Relaxed structures: RhSb on amorphous HfO2

The learned potential PET-MAD made the oxide and the electrode by melting and quenching. DFT then relaxed the atoms toward forces of 0.1 eV/Å.

A periodic stack of oxide and electrode (Hf42O84Rh29Sb28), relaxed in r2SCAN:
183
Lattice="10.5 0 0 0 10.5 0 0 0 27.2624" pbc="T T T"
Hf 3.961 5.569 0.111
O 8.946 2.937 0.193
Hf 5.473 10.494 0.388
O 1.309 2.018 0.873
O 7.045 9.058 0.893
Hf 6.979 6.912 1.005
O 0.204 7.603 1.183
O 5.616 5.528 1.521
O 9.081 0.629 1.648
O 3.459 4.111 1.619
O 0.685 4.506 1.601
O 3.206 6.697 1.661
O 4.654 9.325 1.833
O 1.895 9.714 1.794
Hf 10.404 9.507 1.98
O 6.055 0.969 2.18
O 8.587 6.301 2.255
Hf 1.998 3.045 2.504
Hf 0.046 6.091 2.577
Hf 3.131 8.493 2.776
O 6.566 7.516 2.95
Hf 6.847 9.506 2.983
Hf 4.355 5.267 3.064
O 8.9 8.743 3.211
Hf 9.135 1.741 3.431
O 3.004 1.542 3.482
O 1.259 7.422 3.605
O 0.078 0.111 3.722
O 0.387 2.833 3.714
Hf 4.995 1.56 3.77
O 5.304 3.611 3.814
O 2.613 4.503 4.056
O 4.186 7.043 4.111
O 8.037 3.225 4.2
O 7.863 0.435 4.254
Hf 8.128 6.95 4.276
O 5.292 10.111 4.325
O 9.687 5.476 4.365
O 2.529 9.434 4.623
Hf 1.505 0.825 5.069
O 6.572 5.903 5.181
O 7.303 8.692 5.152
Hf 9.23 9.823 5.424
O 9.782 7.848 5.532
Hf 1.353 8.001 5.529
O 9.917 1.61 5.56
Hf 6.48 3.786 5.592
Hf 9.713 3.757 5.594
O 5.8 1.769 5.702
O 2.471 2.279 6.049
Hf 2.609 4.252 6.027
Hf 4.743 6.815 5.986
Hf 6.177 10.103 6.154
O 2.704 6.664 6.306
O 0.689 9.863 6.271
O 4.628 4.73 6.415
O 0.76 4.499 6.559
O 8.107 3.977 6.696
O 5.108 8.579 6.804
O 8.058 10.234 7.054
Sb 7.996 9.343 9.037
Sb 0.119 2.092 9.126
Sb 3.646 1.021 9.332
Sb 6.925 2.457 9.421
Rh 5.985 0.092 10.031
Sb 1.557 8.12 9.958
Sb 5.295 7.888 10.068
Rh 1.234 0.237 10.503
Rh 8.807 0.873 10.475
Sb 1.607 4.694 10.462
Rh 9.733 8.796 10.844
Rh 3.565 9.483 11.111
Rh 4.908 2.455 11.23
Sb 8.83 4.181 11.492
Sb 4.935 4.986 11.525
Rh 0.384 2.619 11.725
Rh 10.439 6.309 11.718
Rh 2.941 6.686 11.75
Rh 5.985 8.947 12.347
Sb 6.759 1.001 12.353
Sb 2.848 1.289 12.386
Sb 8.131 7.551 12.453
Sb 10.214 0.216 12.648
Rh 2.727 3.932 12.787
Rh 1.448 8.812 12.83
Rh 7.038 3.506 13.332
Rh 6.015 6.241 13.497
Sb 1.406 6.224 13.823
Rh 10.069 4.283 13.881
Sb 3.933 8.724 13.851
Rh 8.155 9.905 13.913
Sb 4.74 4.089 14.571
Rh 9.586 7.185 14.586
Rh 2.593 0.261 14.932
Sb 8.498 1.997 14.922
Sb 1.359 2.639 14.87
Sb 7.898 5.33 15.095
Rh 3.67 6.46 15.078
Rh 6.337 8.26 15.128
Rh 1.411 7.961 16.035
Sb 9.632 9.296 16.024
Rh 1.499 5.06 16.254
Sb 4.975 0.734 16.35
Rh 6.5 2.975 16.356
Rh 3.491 2.824 16.536
Rh 5.866 5.81 16.534
Rh 7.499 0.142 16.59
Rh 3.98 8.874 16.564
Rh 10.409 1.229 16.702
Rh 9.394 3.882 16.657
Sb 10.019 6.415 17.299
Sb 1.882 10.125 17.49
Sb 3.202 6.534 17.67
Sb 6.301 8.188 17.676
Sb 1.291 3.118 18.058
Sb 8.283 2.101 18.206
Sb 5.06 4.019 18.274
O 5.824 1.444 20.009
O 8.582 10.312 20.54
O 0.325 5.128 20.934
Hf 4.498 2.497 20.993
O 5.893 8.974 20.956
O 3.199 4.199 21.125
O 7.887 6.566 21.099
Hf 6.753 0.17 21.213
O 5.146 6.421 21.189
Hf 1.324 3.459 21.253
O 2.698 1.71 21.421
Hf 10.227 10.431 21.547
O 10.473 1.931 21.671
O 1.67 9.737 21.805
Hf 9.428 5.953 22.049
O 5.566 3.789 22.133
Hf 6.473 7.526 22.128
O 10.046 8.273 22.207
O 4.922 0.842 22.46
Hf 4.19 5.422 22.494
O 7.452 1.46 22.723
O 8.896 4.034 22.752
Hf 3.087 0.321 22.914
O 2.435 6.27 22.969
Hf 1.471 8.028 22.984
O 7.216 9.407 23.234
Hf 7.088 3.325 23.28
O 1.225 3.487 23.279
O 9.845 0.221 23.451
O 3.257 8.927 23.628
O 8.158 6.917 23.704
Hf 10.048 2.337 23.797
O 0.127 6.237 23.801
O 5.16 6.948 23.769
O 3.644 4.236 24.184
Hf 9.082 8.756 24.172
Hf 6.8 0.486 24.563
Hf 1.673 5.057 24.607
O 0.69 8.714 24.638
O 2.735 1.169 24.723
O 5.751 2.337 24.697
O 7.27 4.592 24.822
O 8.271 2.179 24.951
O 10.158 4.013 25.127
Hf 8.979 5.803 25.289
Hf 4.291 8.056 25.253
Hf 3.945 2.756 25.522
O 8.316 10.081 25.521
O 5.398 9.791 25.599
O 0.277 1.639 25.808
O 2.802 6.59 25.803
O 9.311 7.689 25.936
O 2.324 3.871 26.295
O 0.46 5.771 26.413
O 2.628 9.089 26.424
Hf 7.128 3.48 26.472
Hf 0.87 7.812 26.537
Hf 1.941 0.469 26.724
O 5.14 3.924 26.727
O 6.9 1.295 26.849
O 5.28 7.064 26.775
Hf 9.052 0.912 26.864
Hf 0.365 3.6 27.048
O 7.879 5.434 27.029
O 3.848 1.199 27.108
O 0.101 9.915 27.159

A periodic stack of oxide and electrode (Hf42O84Rh29Sb28), relaxed in r2SCAN:
183
Lattice="10.5 0 0 0 10.5 0 0 0 26.8949" pbc="T T T"
Hf 6.107 3.157 0.061
O 7.468 8.71 0.108
O 10.008 8 0.318
Hf 8.201 0.101 0.435
O 5.263 1.25 0.408
O 7.823 2.027 0.797
Hf 3.178 7.484 0.839
O 1.689 5.749 0.912
O 4.445 9.139 1.005
O 4.454 3.441 1.421
O 9.917 10.364 1.585
O 2.925 1.036 1.661
Hf 6.108 8.273 1.689
O 10.142 3.209 1.762
O 7.5 6.729 1.804
Hf 0.908 1.383 1.892
O 6.725 4.054 1.93
O 4.68 6.645 1.944
O 1.954 8.418 2.028
O 7.152 10.017 2.181
Hf 0.044 8.422 2.345
Hf 4.701 1.578 2.376
Hf 0.824 4.814 2.531
O 9.99 6.411 2.605
Hf 8.201 2.915 2.669
Hf 4.825 4.82 2.819
O 1.573 2.903 3.187
O 2.837 5.194 3.372
O 1.088 0.202 3.602
O 6.63 1.669 3.568
Hf 8.063 6.528 3.736
O 4.27 0.136 3.764
O 9.024 8.562 3.812
O 9.206 1.464 3.86
O 8.766 4.469 3.925
O 6.466 8.07 3.869
O 4.308 2.941 3.986
Hf 7.833 10.41 4.105
O 6.165 5.341 4.301
O 1.066 8.04 4.286
O 0.848 5.04 4.704
Hf 2.631 9.76 4.729
O 3.63 7.915 4.784
Hf 2.467 3.411 4.894
Hf 0.195 1.019 5.298
Hf 2.267 6.452 5.258
Hf 4.909 1.244 5.485
O 2.632 1.492 5.454
O 9.062 6.605 5.563
Hf 5.405 8.46 5.57
O 6.475 10.309 5.559
Hf 10.253 8.331 5.748
Hf 9.512 4.572 5.837
O 9.211 10.202 5.753
O 3.471 4.956 5.948
O 0.25 2.909 5.975
O 1.155 9.896 6.138
Hf 5.784 4.823 6.242
O 4.093 9.973 6.253
O 5.262 2.856 6.532
O 7.683 4.295 6.452
O 5.777 6.879 6.608
O 1.063 7.075 6.67
Sb 9.483 4.943 9.027
Sb 3.631 7.479 9.052
Sb 6.059 5.121 9.396
Sb 5.516 1.855 9.556
Sb 1.825 4.66 9.833
Sb 8.352 8.402 9.913
Sb 9.603 1.226 10.079
Rh 7.717 3.17 10.093
Sb 1.467 9.724 10.32
Rh 6.066 7.4 10.613
Sb 4.954 9.666 10.626
Rh 7.297 0.364 10.818
Rh 1.62 7.16 10.769
Rh 3.97 5.604 10.932
Rh 3.375 1.125 11.054
Rh 10.271 3.503 11.103
Rh 8.43 5.922 11.179
Rh 10.019 8.401 11.882
Sb 4.254 3.354 12.126
Sb 1.452 2.081 12.536
Sb 8.056 3.657 12.609
Rh 1.851 4.815 12.552
Sb 3.221 7.641 12.667
Rh 7.418 8.927 12.747
Rh 9.409 1.111 12.774
Sb 6.526 6.414 13.043
Rh 1.572 9.93 13.002
Sb 6.782 0.968 13.331
Rh 4.641 9.753 13.252
Sb 10.216 6.216 13.352
Rh 4.139 5.503 13.753
Rh 10.294 3.647 13.953
Rh 5.901 3.356 14.147
Sb 9.686 9.454 14.246
Rh 1.739 7.256 14.735
Rh 8.214 7.218 14.939
Rh 1.696 1.674 15.027
Sb 6.233 8.888 15.123
Sb 2.915 9.852 15.202
Rh 8.175 2.496 15.263
Rh 1.991 4.582 15.451
Rh 5.789 0.827 15.753
Sb 3.882 2.807 15.808
Rh 9.907 5.507 16.047
Sb 7.202 4.917 16.06
Sb 3.909 6.223 16.166
Rh 10.017 0.521 16.274
Rh 0.029 8.29 16.498
Sb 0.041 3.044 16.557
Rh 5.986 7.314 17.095
Rh 3.294 0.739 17.323
Rh 3.008 8.393 17.303
Sb 7.762 1.119 17.36
Sb 1.288 6.24 17.658
Sb 8.541 7.217 17.704
Sb 5.235 9.669 18.016
Sb 1.078 10.031 18.118
O 2.704 2.539 20.108
O 9.653 2.75 20.403
O 7.84 10.14 20.422
Hf 4.453 1.804 20.704
O 6.403 2.333 20.654
O 5.628 7.84 20.808
O 1.083 0.404 21.026
Hf 8.246 1.426 21.139
O 5.811 4.815 21.085
O 4.553 10.456 21.102
Hf 1.081 2.381 21.173
O 3.038 6.181 21.173
O 8.304 6.354 21.24
O 0.676 4.695 21.253
Hf 9.209 4.66 21.411
Hf 6.283 9.549 21.465
Hf 4.848 6.366 21.803
O 10.466 7.768 21.822
Hf 1.442 6.323 22.264
O 8.199 3.286 22.539
Hf 6.133 3.594 22.545
Hf 0.623 9.621 22.464
O 9.594 0.845 22.646
O 4.386 2.461 22.562
O 6.95 0.855 22.691
O 2.316 8.322 22.69
Hf 8.716 7.365 22.964
O 1.614 2.497 23.108
O 7.06 8.645 23.104
O 9.643 5.486 23.297
O 4.556 4.804 23.36
O 6.914 5.258 23.667
O 2.083 5.235 23.809
O 4.873 7.323 23.794
O 9.684 8.97 23.896
Hf 3.235 3.413 24.123
Hf 8.218 1.218 24.233
O 1.395 10.28 24.254
Hf 3.103 8.185 24.514
Hf 8.498 4.38 24.709
O 9.65 2.731 24.752
O 1.033 7.374 24.814
O 7.039 2.792 24.898
Hf 0.905 1.734 25.004
O 8.009 7.207 24.954
Hf 5.432 5.701 25.1
Hf 6.372 8.742 25.078
O 4.492 9.578 25.107
O 3.183 1.622 25.153
O 7.113 0.071 25.466
O 1.64 3.568 25.628
Hf 0.281 9.12 25.629
O 9.584 0.364 25.723
O 4.662 3.954 25.713
Hf 1.299 5.533 25.769
O 3.293 6.521 25.845
O 9.757 5.369 26.099
O 7.162 4.955 26.288
O 2.325 8.967 26.343
O 5.759 7.228 26.411
Hf 3.455 0.301 26.608
O 1.307 0.866 26.806
Hf 8.354 6.715 26.844

A periodic stack of oxide and electrode (Hf42O84Rh29Sb28), relaxed in r2SCAN:
183
Lattice="10.5 0 0 0 10.5 0 0 0 26.7854" pbc="T T T"
Hf 3.482 6.924 0.028
O 8.576 10.328 0.053
O 1.267 0.61 0.294
Hf 1.141 4.49 0.344
Hf 2.984 10.015 0.338
O 6.228 0.856 0.423
Hf 6.609 9.406 0.865
O 9.96 5.965 1.115
O 7.305 5.241 1.22
O 8.207 2.332 1.304
O 2.057 6.102 1.312
O 10.463 3.318 1.44
Hf 10.155 1.099 1.461
O 7.689 7.736 1.458
O 2.777 3.747 1.619
O 4.64 6.103 1.575
O 5.123 2.823 1.791
O 2.728 8.685 1.937
O 3.774 0.48 1.982
Hf 0.686 7.631 2.006
O 10.281 9.53 2.122
Hf 8.813 4.295 2.204
Hf 6.598 1.634 2.415
O 5.447 8.638 2.408
O 7.449 10.319 2.532
Hf 6.325 6.748 2.607
O 1.378 1.436 2.698
Hf 3.338 2.266 2.943
Hf 3.177 5.465 3.095
Hf 3.991 9.516 3.449
O 9.531 1.063 3.581
O 1.859 6.971 3.609
O 7.55 2.93 3.65
O 7.234 5.337 3.729
O 9.982 7.626 3.721
O 9.806 4.914 3.804
Hf 8.833 9.445 3.812
O 5.125 0.942 3.942
O 4.439 3.808 4.108
O 4.643 6.641 4.09
O 7.532 7.904 4.163
Hf 0.948 0.789 4.536
O 2.012 4.447 4.474
O 2.247 9.618 4.495
O 2.638 1.869 4.814
Hf 8.619 6.337 4.954
Hf 8.516 2.099 5.215
Hf 1.163 7.935 5.242
O 7.664 0.243 5.34
O 10.346 9.623 5.294
Hf 6.362 4.355 5.365
O 4.974 9.172 5.46
O 10.492 2.304 5.637
Hf 0.357 4.375 5.668
Hf 5.633 0.648 5.845
O 8.557 4.234 5.853
Hf 3.334 3.426 6.045
O 10.429 6.404 6.03
Hf 4.781 7.118 5.992
O 6.678 2.483 6.102
O 6.81 6.259 6.097
O 2.839 7.387 6.194
O 4.661 4.975 6.402
O 4.312 1.799 6.748
O 1.729 3.969 7.024
Sb 3.267 10.47 9.072
Sb 10.236 0.789 9.155
Sb 2.293 7.2 9.343
Sb 9.334 8.393 9.285
Sb 9.387 4.759 9.362
Sb 3.759 3.497 9.945
Sb 5.706 6.599 10.136
Rh 1.134 9.343 10.417
Rh 1.85 1.725 10.47
Rh 0.214 6.57 10.75
Sb 7.08 2.385 10.851
Rh 9.659 2.531 10.919
Rh 3.988 8.624 10.915
Rh 4.708 1.099 11.066
Rh 7.948 7.457 11.233
Rh 3.209 5.825 11.351
Sb 1.061 4.239 11.547
Sb 6.428 9.586 11.465
Rh 9.031 10.206 11.481
Rh 5.602 4.418 11.584
Rh 8.363 4.894 11.695
Sb 2.665 0.105 12.261
Rh 3.139 2.997 12.688
Sb 10.425 8.325 12.729
Rh 0.293 1.135 13.034
Rh 6.934 1.062 13.234
Sb 3.497 7.548 13.311
Sb 6.731 6.099 13.383
Sb 8.842 3.079 13.495
Rh 7.729 8.69 13.604
Sb 5.364 3.133 13.905
Rh 9.373 6.26 13.921
Rh 0.73 3.892 14.052
Rh 1.779 9.353 14.287
Sb 9.11 0.08 14.706
Sb 2.112 1.959 14.901
Sb 5.517 10.149 14.951
Rh 5.456 7.57 15.069
Rh 3.458 4.271 15.587
Rh 6.279 4.816 15.726
Rh 2.681 7.193 15.732
Rh 10.255 8.278 15.831
Rh 9.064 4.202 15.879
Sb 0.731 5.641 15.877
Rh 5.722 2.158 16.317
Sb 8.09 6.687 16.255
Rh 3.471 0.325 16.381
Rh 0.557 0.497 16.396
Rh 7.505 9.19 16.356
Rh 8.35 1.337 16.893
Sb 4.57 6.14 17.133
Sb 1.937 8.997 17.382
Sb 3.574 2.666 17.627
Sb 10.423 2.723 17.64
Sb 5.837 0.009 17.933
Sb 7.325 3.597 17.892
Sb 9.369 9.733 18.097
O 4.383 4.346 20.326
O 1.302 6.609 20.296
O 4.229 7.933 20.399
O 1.179 10.088 20.532
O 1.587 2.945 20.685
O 9.658 4.613 20.746
O 6.825 6.254 20.676
O 6.732 2.628 20.96
Hf 1.095 4.802 21.136
Hf 4.686 6.142 21.195
O 9.388 8.264 21.189
Hf 7.796 4.505 21.272
Hf 0.893 8.246 21.266
Hf 0.913 1.268 21.491
O 6.64 9.842 21.474
O 3.966 0.941 21.679
Hf 4.812 2.933 21.667
Hf 7.557 7.945 21.715
Hf 4.536 9.398 21.71
O 9.479 1.2 21.801
O 2.979 5.625 22.319
Hf 7.545 1.289 22.367
O 2.587 8.905 22.537
O 5.781 4.673 22.561
O 5.443 7.551 22.594
O 8.265 5.878 22.895
O 8.08 3.269 23.035
O 0.717 4.587 23.127
O 0.525 7.454 23.185
O 1.737 1.369 23.307
O 5.751 1.859 23.312
O 3.602 3.198 23.428
O 7.622 8.483 23.612
O 4.899 9.816 23.777
Hf 3.888 1.13 23.905
Hf 2.577 4.788 24.114
Hf 9.995 5.929 24.115
Hf 7 4.535 24.201
O 7.925 0.645 24.334
Hf 1.841 8.493 24.381
Hf 5.605 8.078 24.548
O 0.186 9.889 24.556
O 3.578 7.242 24.737
Hf 8.81 9.367 24.996
O 2.664 10.283 25.057
Hf 0.958 1.308 25.194
O 6.357 6.194 25.271
O 8.725 4.919 25.396
O 1.169 5.776 25.409
O 9.491 7.463 25.461
O 1.608 3.24 25.577
O 6.396 3.278 25.744
O 3.915 1.701 25.94
O 7.11 8.465 25.947
O 9.758 1.907 26.02
O 3.666 4.947 25.995
Hf 7.769 1.682 26.083
O 1.882 8.273 26.511
Hf 8.034 6.532 26.577
O 4.675 8.722 26.618
Hf 4.607 3.314 26.734

A periodic stack of oxide and electrode (Hf42O84Rh29Sb28), relaxed in r2SCAN:
183
Lattice="10.5 0 0 0 10.5 0 0 0 26.8489" pbc="T T T"
O 9.479 0.834 0.045
Hf 5.799 4.53 0.191
O 4.746 0.516 0.273
O 9.392 8.871 0.266
Hf 3.266 2.066 0.358
Hf 7.897 7.287 0.555
O 1.345 1.559 0.672
Hf 3.847 7.397 0.672
O 9.117 3.243 1.011
O 1.997 6.603 1.211
O 7.32 10.466 1.228
O 9.691 6.396 1.353
O 5.879 3.022 1.577
O 5.702 7.914 1.582
O 4.465 5.623 1.689
O 7.206 5.572 1.75
O 3.401 9.058 1.681
Hf 7.692 1.987 1.829
O 3.186 3.505 1.798
O 0.902 9.739 1.816
Hf 5.327 10.059 1.946
Hf 9.417 9.697 2.177
O 3.615 1.089 2.431
Hf 9.253 4.763 2.407
O 8.169 8.145 2.582
Hf 2.431 5.286 2.674
O 0.634 4.027 2.826
O 9.031 0.942 3.034
O 6.16 1.159 3.194
Hf 5.753 6.115 3.176
Hf 2.412 10.131 3.207
Hf 4.597 2.767 3.326
O 8.025 3.358 3.255
O 3.785 6.481 3.947
O 4.677 9.677 3.886
O 1.314 1.068 4.177
O 5.864 4.375 4.213
O 1.243 6.071 4.233
O 10.036 9.206 4.182
O 2.985 3.947 4.313
O 8.823 5.681 4.274
Hf 1.107 2.983 4.507
Hf 8.198 7.982 4.585
O 6.248 7.402 4.669
O 2.39 8.95 4.931
O 7.643 9.835 5.033
Hf 9.205 0.74 5.103
O 4.51 1.916 5.115
O 9.695 2.766 5.101
Hf 5.829 0.488 5.223
Hf 7.675 3.69 5.206
Hf 4.39 8.204 5.414
Hf 2.614 5.66 5.686
O 7.417 1.779 5.75
Hf 10.086 5.632 6.019
Hf 0.637 8.75 5.982
O 9.409 7.573 6.117
O 1.151 4.232 6.189
O 5.138 9.623 6.499
O 10.326 10.468 6.512
O 3.988 6.719 6.62
O 8.471 4.694 6.675
O 1.258 6.877 6.651
Sb 5.997 0.812 9.143
Sb 6.998 7.571 9.089
Sb 2.326 9.515 9.054
Sb 10.444 6.026 9.176
Sb 1.43 2.321 9.454
Sb 9.735 9.058 9.46
Rh 4.825 9.016 9.622
Sb 4.205 3.59 9.777
Rh 3.691 1.035 10.391
Sb 3.506 6.874 10.449
Rh 1.872 4.851 10.508
Rh 7.416 9.664 10.814
Rh 1.119 7.703 10.887
Rh 0.805 0.113 10.977
Rh 8.727 7.063 11.023
Sb 8.952 1.356 11.146
Rh 5.944 7.137 11.431
Sb 6.533 4.56 11.502
Rh 6.281 1.699 11.656
Rh 0.71 2.632 12.036
Sb 10.263 5.168 12.027
Sb 5.04 9.787 12.072
Rh 4.005 4.99 12.372
Sb 3.253 2.536 12.528
Rh 8.525 3.435 12.775
Rh 3.592 7.829 12.929
Sb 1.278 9.141 13.101
Sb 8.417 8.718 13.162
Rh 9.882 0.487 13.443
Rh 7.569 6.159 13.391
Rh 10.316 7.027 13.847
Rh 4.719 1.035 13.971
Sb 7.317 1.359 14.094
Rh 6.099 3.697 14.12
Sb 2.031 5.48 14.26
Rh 6.039 8.6 14.253
Sb 5.17 6.162 14.416
Sb 0.813 2.335 14.681
Sb 8.357 4.599 15.223
Rh 2.091 7.855 15.32
Rh 8.163 9.916 15.512
Sb 3.934 9.661 15.683
Sb 4.551 3.121 16.116
Rh 8.089 7.103 16.142
Rh 2.798 1.319 16.155
Sb 10.301 8.643 16.319
Rh 6.035 0.979 16.423
Rh 2.086 3.978 16.441
Rh 10.486 0.668 16.47
Rh 0.359 6.072 16.512
Rh 4.749 7.414 16.549
Rh 9.991 3.534 16.854
Sb 8.325 1.663 17.403
Sb 6.637 8.96 17.425
Sb 2.732 6.207 17.581
Sb 8.952 5.582 18.135
Sb 1.333 2.077 18.238
O 8.64 1.344 19.418
O 0.207 9.157 20.01
Hf 10.292 0.491 20.475
O 0.515 5.615 20.721
O 3.209 4.145 20.793
O 7.891 4.16 20.767
O 5.663 2.242 20.898
Hf 7.619 2.26 20.983
Hf 0.011 7.501 21.08
O 6.066 9.369 21.137
O 5.719 5.99 21.286
O 3.241 7.737 21.326
O 8.543 7.53 21.354
O 3.249 0.599 21.53
O 8.617 0.145 21.604
O 9.894 2.507 21.687
Hf 3.922 2.566 21.727
Hf 3.841 5.822 21.714
Hf 4.243 9.377 21.877
Hf 7.528 5.691 21.951
Hf 0.56 4.257 22.135
O 0.6 0.35 22.356
Hf 7.483 9.044 22.452
O 1.984 2.76 22.926
O 0.642 7.862 22.852
O 7.473 1.978 23.012
O 2.106 5.395 23.046
O 9.547 5.171 23.088
O 4.503 3.932 23.222
Hf 9.449 1.26 23.364
O 7.212 7.226 23.447
Hf 2.14 0.857 23.579
O 7.004 4.596 23.605
O 4.132 6.711 23.621
O 5.628 9.198 23.629
O 3.06 9.449 23.622
O 4.374 1.387 23.745
Hf 2.199 7.592 23.979
O 8.554 10.019 24.094
Hf 6.093 2.781 24.285
O 9.446 2.914 24.634
O 0.455 0.924 24.846
Hf 3.164 4.57 24.768
Hf 5.732 7.232 24.797
Hf 8.61 4.928 24.923
Hf 4.672 10.345 25.144
O 6.483 0.917 25.306
O 1.996 6.131 25.409
O 9.134 6.825 25.632
O 2.732 0.471 25.666
O 1.249 8.476 25.692
O 2.048 3.274 25.82
O 4.237 8.384 25.81
O 4.58 3.228 25.902
O 7.168 3.538 25.89
O 4.48 5.774 25.987
Hf 7.946 10.231 25.997
O 6.917 6.017 26.076
O 6.863 8.578 26.064
O 10.353 4.744 26.165
Hf 0.043 2.747 26.348
Hf 0.408 6.696 26.558
Hf 0.856 10.272 26.577

A periodic stack of oxide and electrode (Hf42O84Rh29Sb28), relaxed in r2SCAN:
183
Lattice="10.5 0 0 0 10.5 0 0 0 27.2002" pbc="T T T"
Hf 7.156 3.984 0.117
Hf 2.349 1.397 0.293
O 9.052 5.234 0.639
Hf 1.076 8.595 0.648
Hf 8.995 1.174 0.81
O 0.396 2.059 0.809
O 6.997 2.066 1.143
O 2.458 10.079 1.209
O 1.084 4.62 1.421
O 10.211 9.908 1.386
O 2.663 7.659 1.618
O 3.55 5.297 1.803
O 8.039 7.324 1.786
O 5.184 9.586 1.855
O 7.895 10.209 2.021
O 6.889 4.652 2.058
O 0.254 7.375 2.106
O 2.521 2.248 2.228
O 9.063 2.974 2.319
Hf 0.568 3.098 2.732
Hf 8.696 5.464 2.676
Hf 1.938 6.035 2.702
Hf 9.218 8.684 2.837
Hf 3.449 9.111 2.827
Hf 6.886 2.884 3.093
O 5.255 1.403 3.184
Hf 6.462 10.288 3.404
O 0.087 5.015 3.643
O 2.641 0.134 3.919
Hf 3.541 2.206 3.904
O 2.364 4.023 4.124
O 8.993 6.873 4.104
O 2.62 7.565 4.145
O 7.613 1.414 4.331
O 0.093 1.975 4.34
O 5.256 3.554 4.315
O 5.028 9.082 4.329
O 10.281 9.473 4.404
O 8.142 4.212 4.463
O 7.678 9.024 4.49
Hf 1.052 0.382 5.223
Hf 9.811 5.727 5.553
O 2.479 1.954 5.712
Hf 8.827 2.44 5.693
O 6.378 6.19 5.811
Hf 5.893 8.082 5.884
Hf 5.804 4.333 6.031
Hf 2.029 3.919 6.111
O 1.358 5.923 6.061
Hf 2.339 7.709 6.095
Hf 8.949 9.185 6.138
O 10.295 3.826 6.318
O 9.629 0.642 6.418
O 1.52 9.415 6.511
O 9.653 7.397 6.624
O 7.227 3.123 6.711
O 3.89 4.318 6.677
O 4.138 7.831 6.772
O 7.166 9.032 7.018
Sb 1.723 2.761 9.223
Sb 5.599 2.111 9.37
Sb 4.749 5.969 9.629
Sb 9.96 9.534 9.765
Sb 8.979 2.123 9.902
Sb 2.6 9.867 9.878
Sb 7.786 5.089 10.177
Sb 0.971 6.665 10.336
Sb 5.894 9.245 10.614
Rh 0.784 1.054 10.903
Rh 3.514 1.695 10.865
Rh 0.301 4.109 10.943
Rh 5.433 3.98 11.15
Rh 3.555 7.702 11.102
Rh 6.275 6.781 11.623
Rh 6.233 1.176 11.704
Rh 8.753 0.232 11.829
Sb 2.871 4.061 11.81
Rh 10.475 8.449 12.127
Rh 8.293 3.251 12.154
Rh 9.106 6.006 12.256
Rh 2.537 9.981 12.518
Rh 1.518 6.107 12.802
Sb 7.988 8.376 12.927
Rh 5.535 9.325 13.301
Sb 4.291 1.126 13.385
Rh 1.825 2.204 13.392
Rh 4.331 5.489 13.381
Sb 10.442 3.987 13.534
Sb 0.299 0.113 13.608
Sb 6.89 5.181 13.645
Sb 3.461 7.874 13.722
Sb 7.593 1.362 14.017
Rh 5.672 3.05 14.437
Sb 0.308 7.485 14.65
Rh 8.5 3.663 15.149
Sb 3.091 4.02 15.072
Rh 8.291 6.799 15.059
Rh 7.426 9.559 15.339
Rh 5.612 7.38 15.364
Rh 2.111 9.414 15.547
Rh 9.569 1.067 15.676
Rh 2.718 6.486 15.829
Rh 3.499 1.598 15.876
Rh 0.76 3.255 16
Sb 4.862 9.801 16.006
Rh 6.638 5.102 16.65
Rh 9.925 9.007 16.633
Rh 10.465 6.1 16.825
Sb 5.794 2.669 16.997
Sb 1.243 0.873 17.141
Sb 7.989 0.292 17.541
Sb 4.69 6.474 17.613
Sb 8.158 7.212 17.614
Sb 9.043 4 17.668
Sb 1.573 8.009 17.778
Sb 1.826 4.713 17.929
O 8.26 5.329 20.175
O 3.709 2.073 20.591
O 1.466 6.335 20.791
Hf 8.211 7.135 20.976
O 6.235 7.274 21.027
O 9.889 8.377 20.972
O 8.621 1.535 21.057
O 0.041 3.778 21.072
Hf 8.6 3.616 21.191
O 3.302 8.787 21.19
O 1.07 10.283 21.173
Hf 3.022 0.355 21.303
O 6.429 3.002 21.298
O 5.123 10.457 21.283
Hf 1.365 8.152 21.448
O 7.595 9.6 21.477
Hf 1.602 4.659 21.809
O 3.735 4.996 21.844
Hf 6.773 0.999 21.897
Hf 4.519 3.134 22.028
Hf 5.323 8.605 22.042
Hf 9.537 10.282 21.974
O 2.322 2.832 22.591
O 8.683 6.291 22.648
O 8.583 3.674 23.202
O 2.891 0.294 23.288
O 5.349 1.722 23.305
O 10.397 1.226 23.351
O 7.937 0.78 23.538
O 1.443 8.189 23.464
O 1.715 5.574 23.612
O 4.088 7.807 23.645
O 9.489 9.198 23.645
Hf 3.847 5.675 23.792
O 5.921 5.981 23.769
O 6.25 9.045 23.828
Hf 1.546 1.818 24.108
O 4.191 3.758 24.227
Hf 7.843 5.411 24.195
Hf 8.9 2.219 24.71
Hf 2.838 9.26 24.659
Hf 8.007 9.61 24.843
O 7.871 7.449 24.913
Hf 0.62 6.897 24.979
O 0.261 3.048 25.051
O 7.074 3.413 25.142
Hf 5.737 7.529 25.233
Hf 5.333 2.367 25.276
O 9.577 5.518 25.369
O 1.913 0.463 25.665
O 6.526 0.729 25.723
O 4.141 6.228 25.783
O 4.44 9.091 25.946
O 1.883 8.192 25.992
O 9.058 0.493 26.079
O 1.5 5.683 26.311
O 6.844 5.812 26.361
O 10.028 7.956 26.495
O 2.331 3.246 26.601
O 8.873 2.953 26.719
O 6.923 8.713 26.686
O 4.271 1.278 26.796
Hf 0.201 4.15 26.795
O 5.141 3.762 26.911
Hf 8.342 7.038 26.999
Hf 3.431 4.873 27.116
Hf 5.539 10.219 27.139
